Relaxed structures: P6322 Ni3N(0001) on R-3m Bi2Te3(0001)

1 cell of Ni3N(0001) on 1 of Bi2Te3(0001), with [1-210] along [1-210]; the film is strained by −3.9% and −3.9% in the plane and +5.1% along its normal. The learned potential PET-MAD placed the film on the substrate, for up to three pairs of terminations. DFT then relaxed up to 6 Å on each side of the interface, with the rest of the substrate held and the rest of the film rigid, and the same atoms of each slab alone.

The interface (6 Bi, 6 N, 18 Ni and 9 Te atoms), relaxed in r2SCAN+rVV10:
39
Lattice="4.3932 0 0 -2.1966 3.8046 0 0 0 56" pbc="T T F"
Te 0.007 0.005 6.626
Bi 2.203 1.273 8.333
Te 0.003 2.54 10.397
Bi 0 0 12.433
Te 2.197 1.268 14.152
Te 0 2.536 17.165
Bi 0 0 18.884
Te 2.197 1.268 20.922
Bi 0 2.536 22.961
Te 0 0 24.68
Te 2.197 1.268 27.692
Bi 0 2.536 29.411
Te 4.376 0.005 31.485
Bi 2.194 1.263 33.484
Te -0.01 2.532 35.318
Ni 0.759 1.274 37.4
Ni 2.947 2.487 37.411
Ni 0.701 3.792 37.406
N 2.2 3.791 38.414
Ni 1.472 0.01 39.579
Ni 3.643 1.246 39.575
Ni 1.484 2.503 39.569
N 0.005 2.522 40.668
Ni 2.921 0.011 41.775
Ni 0.765 1.256 41.779
Ni 2.92 2.5 41.777
N 2.201 3.791 42.878
Ni 1.479 0.009 43.991
Ni 3.639 1.253 43.99
Ni 1.483 2.502 43.988
N 0.004 2.523 45.094
Ni 2.926 0.012 46.193
Ni 0.764 1.246 46.19
Ni 2.911 2.5 46.189
N 2.201 3.79 47.322
Ni -0.742 1.285 48.42
Ni 1.455 2.494 48.426
Ni -0.694 3.79 48.425
N 0.006 2.523 49.408

The strained slab of P6322 Ni3N(0001) alone (6 N and 18 Ni atoms), relaxed in r2SCAN+rVV10:
24
Lattice="4.3932 0 0 -2.1966 3.8046 0 0 0 25.6" pbc="T T F"
Ni 0.767 1.286 6.815
Ni 2.959 2.457 6.821
Ni 0.672 3.783 6.817
N 2.194 3.779 7.732
Ni 1.465 0.003 8.96
Ni 3.637 1.23 8.96
Ni 1.489 2.495 8.957
N 0.002 2.513 10.032
Ni 0.758 1.245 11.153
Ni 2.92 2.491 11.153
Ni 0.723 3.803 11.15
N 2.199 3.781 12.251
Ni 3.636 1.242 13.363
Ni 1.48 2.492 13.362
Ni -0.72 3.804 13.364
N 0.001 2.513 14.467
Ni 2.924 0.002 15.566
Ni 0.761 1.236 15.563
Ni 2.909 2.49 15.562
N 2.199 3.78 16.695
Ni 3.648 1.275 17.793
Ni 1.452 2.484 17.799
Ni -0.696 3.78 17.798
N 0.004 2.513 18.781

The interface (6 Bi, 6 N, 18 Ni and 9 Te atoms), relaxed in r2SCAN+rVV10:
39
Lattice="4.3932 0 0 -2.1966 3.8046 0 0 0 56" pbc="T T F"
Te 0.007 0.005 6.648
Bi 2.203 1.273 8.355
Te 0.003 2.54 10.419
Bi 0 0 12.456
Te 2.197 1.268 14.174
Te 0 2.536 17.187
Bi 0 0 18.906
Te 2.197 1.268 20.944
Bi 0 2.536 22.983
Te 0 0 24.702
Te 2.197 1.268 27.714
Bi 0 2.536 29.433
Te 4.387 0.004 31.462
Bi 2.188 1.273 33.512
Te -0.012 2.544 35.221
N 4.387 0.007 37.481
Ni 0.698 1.296 38.42
Ni -1.444 2.566 38.432
Ni 0.726 3.787 38.426
N 2.187 1.281 39.515
Ni -0.733 1.306 40.636
Ni 1.419 2.544 40.63
Ni -0.725 3.79 40.63
N 4.384 0.008 41.729
Ni 0.707 1.301 42.833
Ni -1.448 2.548 42.837
Ni 0.712 3.792 42.837
N 2.184 1.279 43.939
Ni -0.729 1.305 45.04
Ni 1.42 2.547 45.038
Ni -0.728 3.786 45.038
N 4.381 0.009 46.144
Ni 0.716 1.3 47.232
Ni -1.452 2.537 47.228
Ni 0.701 3.795 47.228
N 2.186 1.276 48.433
Ni -0.679 1.284 49.367
Ni 1.421 2.596 49.371
Ni -0.765 3.758 49.373

The strained slab of P6322 Ni3N(0001) alone (6 N and 18 Ni atoms), relaxed in r2SCAN+rVV10:
24
Lattice="4.3932 0 0 -2.1966 3.8046 0 0 0 25.6" pbc="T T F"
N 4.387 0.009 6.882
Ni 0.7 1.29 7.822
Ni -1.448 2.566 7.826
Ni 0.731 3.789 7.824
N 2.189 1.28 8.918
Ni -0.732 1.308 10.042
Ni 1.421 2.543 10.036
Ni -0.722 3.79 10.034
N 4.387 0.008 11.132
Ni 0.709 1.302 12.238
Ni -1.445 2.549 12.242
Ni 0.714 3.792 12.242
N 2.186 1.279 13.345
Ni -0.726 1.305 14.445
Ni 1.423 2.547 14.444
Ni -0.726 3.787 14.443
N 4.384 0.01 15.549
Ni 0.719 1.3 16.637
Ni -1.45 2.537 16.633
Ni 0.704 3.795 16.633
N 2.188 1.276 17.838
Ni -0.676 1.284 18.772
Ni 1.423 2.597 18.776
Ni -0.763 3.758 18.778
